Relaxed crystal structures

Na2LiGaAs2 (Cmce), relaxed in r2SCAN:
{"group": "Cmce", "cell": {"a": 12.007, "b": 13.964, "c": 5.88}, "sites": [["Na", "8e", 0.25, 0.1774, 0.25], ["Na", "8f", 0, 0.1757, 0.7202], ["Li", "8d", 0.3805, 0, 0], ["Ga", "8d", 0.1316, 0, 0], ["As", "8e", 0.25, 0.3931, 0.25], ["As", "8f", 0, 0.1065, 0.2175]]}

Na3As (P63cm), relaxed in r2SCAN:
{"group": "P6_3cm", "cell": {"a": 8.737, "c": 8.962}, "sites": [["Na", "2a", 0, 0, 0.3], ["Na", "4b", "1/3", "2/3", 0.2444], ["Na", "6c", 0.3062, 0, 0.095], ["Na", "6c", 0.3573, 0, 0.4323], ["As", "6c", 0.3313, 0, 0.7636]]}
